Relaxed point defects in La2MgNbO6 (P21/c)

Each is one defect in a periodic cell, named by the atoms that it adds and removes. Nearby atoms may have rearranged, and its site needn't be the most stable one. Unless it was free, the lattice is the bulk crystal's, which may come from another functional.

One interstitial Li atom (La16LiMg8Nb8O48, net moment 7 μB), relaxed in r2SCAN with the lattice free:
81
Lattice="-5.6029 -5.7431 -7.9547 -5.6488 -5.7067 7.9729 -11.3163 0.0645 0.044" pbc="T T T"
La -8.393 -6.066 -6.009
La -14.096 -5.998 -6.031
O -16.474 -5.578 -5.963
O -10.738 -5.59 -5.976
O -18.092 -7.331 -4.356
O -12.415 -7.337 -4.415
O -12.961 -4.615 -4.365
O -7.298 -4.602 -4.338
Mg -14.151 -3.028 -4.096
Mg -14.091 -8.495 -3.994
Nb -11.267 -5.7 -4.001
Nb -5.622 -5.723 -4.012
Mg -8.423 -2.847 -3.965
O -15.259 -6.759 -3.671
O -9.597 -6.845 -3.67
O -10.098 -4.061 -3.573
O -4.485 -4.07 -3.59
O -19.271 -8.568 -1.952
O -13.625 -8.424 -1.952
La -16.929 -8.158 -1.993
La -11.203 -8.205 -2.023
O -11.746 -5.751 -2
O -6.123 -5.8 -2.013
La -8.489 -5.433 -1.97
O -13.557 -2.988 -1.991
O -7.939 -2.982 -1.952
La -11.082 -2.559 -1.966
La -5.537 -2.521 -2.009
La -14.114 -5.399 -1.945
O -10.144 -9.741 -0.41
O -9.628 -6.928 -0.427
O -4.448 -3.977 -0.36
O -3.926 -1.155 -0.429
O -9.646 -1.144 -0.429
O -15.817 -9.585 -0.288
O -15.277 -6.822 -0.343
O -10.087 -3.996 -0.295
Nb -8.469 -8.599 -0.026
Nb -14.111 -8.435 0.05
Mg -11.259 -5.687 0.047
Mg -5.623 -5.698 0.003
Nb -14.104 -2.809 0.031
Nb -8.435 -2.835 0.015
O -6.788 -1.698 0.311
O -18.608 -10.205 0.407
O -12.982 -10.172 0.391
O -18.121 -7.389 0.371
O -12.43 -7.375 0.375
O -7.291 -4.512 0.441
O -12.464 -1.7 0.41
O -12.939 -4.478 0.469
O -9.003 -8.549 1.932
La -11.378 -8.899 1.988
La -16.967 -8.847 2.015
O -14.584 -8.423 2.012
O -16.436 -5.555 2.029
La -5.721 -3.193 2.037
O -3.328 -2.793 1.963
O -8.995 -2.684 1.963
La -8.311 -6.027 2.054
La -14.111 -5.943 2.08
O -10.722 -5.6 2.073
La -11.36 -3.116 2.051
O -18.134 -7.416 3.617
O -12.361 -7.39 3.636
O -12.943 -4.541 3.703
O -7.372 -4.472 3.681
Nb -11.248 -5.687 4.002
Nb -5.645 -5.709 4.027
Mg -2.837 -2.844 3.959
O -15.201 -6.853 4.369
O -9.491 -6.8 4.398
O -4.503 -4.021 4.391
O -10.198 -3.901 4.4
Li -7.744 -7.137 5.13
O -6.459 -5.991 5.965
O -11.731 -5.75 5.965
La -14.196 -5.335 5.971
La -8.709 -5.04 6.1
Mg -5.721 -5.723 7.893
Mg -11.325 -5.673 7.985
